Relaxed structures: Fm-3m MgO(100) on I-42d MgGeAs2(001)

4 cells of MgO(100) on 1 of MgGeAs2(001), with [01-1] along [100]; the film is strained by +0.4% and +0.4% in the plane and +0.0% along its normal. The learned potential PET-MAD placed the film on the substrate, for up to three pairs of terminations. DFT then relaxed up to 6 Å on each side of the interface, with the rest of the substrate held and the rest of the film rigid, and the same atoms of each slab alone.

The interface (16 As, 8 Ge, 44 Mg and 36 O atoms), relaxed in r2SCAN+rVV10:
104
Lattice="5.9442 0 0 0 5.9442 0 0 0 56" pbc="T T F"
As 3.683 4.065 7.479
Mg 5.734 3.307 8.823
Ge 3.319 5.505 9.189
As 4.549 1.358 10.263
As 1.437 4.604 10.372
Mg 2.975 2.927 11.7
Ge 0.002 0.025 11.774
As 1.339 1.486 13.129
As 4.605 4.458 13.129
Mg 2.972 0 14.513
Ge 0 2.972 14.513
As 4.458 1.633 15.897
As 1.486 4.311 15.897
Mg 0 0 17.281
Ge 2.972 2.972 17.281
As 1.633 1.486 18.664
As 4.311 4.458 18.664
Ge 2.972 0 20.048
Mg 0 2.972 20.048
As 4.458 1.339 21.432
As 1.486 4.605 21.432
Ge 0 0 22.816
Mg 2.972 2.972 22.816
As 1.419 1.401 24.238
As 4.601 4.45 24.173
Ge 5.913 2.907 25.49
Mg 3.007 5.799 25.744
As 4.304 1.781 26.908
As 1.221 4.314 27.127
Mg 0.386 0.712 28.098
Ge 3.607 3.773 28.178
As 1.515 2.902 29.15
Mg 0.82 3.736 31.742
O 5.285 5.221 31.742
Mg 0.83 0.749 31.832
Mg 3.8 0.744 31.804
O 2.32 2.215 31.782
O 5.276 2.225 31.763
Mg 3.797 3.724 31.778
O 2.319 5.22 31.776
O 0.824 0.748 33.89
O 3.801 0.746 33.888
Mg 2.312 2.238 33.879
Mg 5.284 2.239 33.87
O 0.824 3.721 33.871
O 3.8 3.721 33.876
Mg 2.313 5.202 33.873
Mg 5.285 5.202 33.874
Mg 0.826 0.747 35.974
Mg 3.8 0.747 35.972
O 2.313 2.235 35.975
O 5.285 2.235 35.975
Mg 0.826 3.72 35.971
Mg 3.8 3.72 35.974
O 2.313 5.204 35.975
O 5.285 5.204 35.975
O 0.827 0.748 38.07
O 3.799 0.748 38.07
Mg 2.313 2.234 38.07
Mg 5.285 2.234 38.07
O 0.827 3.72 38.07
O 3.799 3.72 38.07
Mg 2.313 5.206 38.07
Mg 5.285 5.206 38.07
Mg 0.827 0.748 40.162
Mg 3.799 0.748 40.162
O 2.313 2.234 40.162
O 5.285 2.234 40.162
Mg 0.827 3.72 40.162
Mg 3.799 3.72 40.162
O 2.313 5.206 40.162
O 5.285 5.206 40.162
O 0.827 0.748 42.254
O 3.799 0.748 42.254
Mg 2.313 2.234 42.254
Mg 5.285 2.234 42.254
O 0.827 3.72 42.254
O 3.799 3.72 42.254
Mg 2.313 5.206 42.254
Mg 5.285 5.206 42.254
Mg 0.825 0.747 44.349
Mg 3.797 0.747 44.349
O 2.311 2.233 44.332
O 5.283 2.233 44.332
Mg 0.825 3.719 44.349
Mg 3.797 3.719 44.349
O 2.311 5.205 44.332
O 5.283 5.205 44.332
O 0.824 0.747 46.421
O 3.796 0.747 46.421
Mg 2.311 2.234 46.439
Mg 5.283 2.234 46.439
O 0.824 3.719 46.421
O 3.796 3.719 46.421
Mg 2.311 5.206 46.439
Mg 5.283 5.206 46.439
Mg 0.824 0.747 48.522
Mg 3.796 0.747 48.522
O 2.311 2.233 48.54
O 5.283 2.233 48.54
Mg 0.824 3.72 48.522
Mg 3.796 3.72 48.522
O 2.311 5.206 48.54
O 5.283 5.206 48.54

The strained slab of Fm-3m MgO(100) alone (36 Mg and 36 O atoms), relaxed in r2SCAN+rVV10:
72
Lattice="5.9442 0 0 0 5.9442 0 0 0 30.24" pbc="T T F"
O 2.324 2.202 6.717
O 5.296 2.202 6.717
O 2.324 5.174 6.717
O 5.296 5.174 6.717
Mg 0.838 0.716 6.758
Mg 3.81 0.716 6.758
Mg 0.838 3.688 6.758
Mg 3.81 3.688 6.758
O 0.838 0.716 8.839
O 3.81 0.716 8.839
Mg 2.324 2.202 8.832
Mg 5.296 2.202 8.832
O 0.838 3.688 8.839
O 3.81 3.688 8.839
Mg 2.324 5.174 8.832
Mg 5.296 5.174 8.832
Mg 0.838 0.716 10.932
Mg 3.81 0.716 10.932
O 2.324 2.202 10.932
O 5.296 2.202 10.932
Mg 0.838 3.688 10.932
Mg 3.81 3.688 10.932
O 2.324 5.174 10.932
O 5.296 5.174 10.932
O 0.838 0.716 13.028
O 3.81 0.716 13.028
Mg 2.324 2.202 13.028
Mg 5.296 2.202 13.028
O 0.838 3.688 13.028
O 3.81 3.688 13.028
Mg 2.324 5.174 13.028
Mg 5.296 5.174 13.028
Mg 0.838 0.716 15.12
Mg 3.81 0.716 15.12
O 2.324 2.202 15.12
O 5.296 2.202 15.12
Mg 0.838 3.688 15.12
Mg 3.81 3.688 15.12
O 2.324 5.174 15.12
O 5.296 5.174 15.12
O 0.838 0.716 17.212
O 3.81 0.716 17.212
Mg 2.324 2.202 17.212
Mg 5.296 2.202 17.212
O 0.838 3.688 17.212
O 3.81 3.688 17.212
Mg 2.324 5.174 17.212
Mg 5.296 5.174 17.212
Mg 0.836 0.716 19.307
Mg 3.808 0.716 19.307
O 2.322 2.201 19.29
O 5.294 2.201 19.29
Mg 0.836 3.688 19.307
Mg 3.808 3.688 19.307
O 2.322 5.174 19.29
O 5.294 5.174 19.29
O 0.835 0.715 21.379
O 3.807 0.715 21.379
Mg 2.322 2.202 21.397
Mg 5.294 2.202 21.397
O 0.835 3.687 21.379
O 3.807 3.687 21.379
Mg 2.322 5.174 21.397
Mg 5.294 5.174 21.397
Mg 0.836 0.716 23.481
Mg 3.808 0.716 23.481
O 2.322 2.202 23.498
O 5.294 2.202 23.498
Mg 0.836 3.688 23.481
Mg 3.808 3.688 23.481
O 2.322 5.174 23.498
O 5.294 5.174 23.498
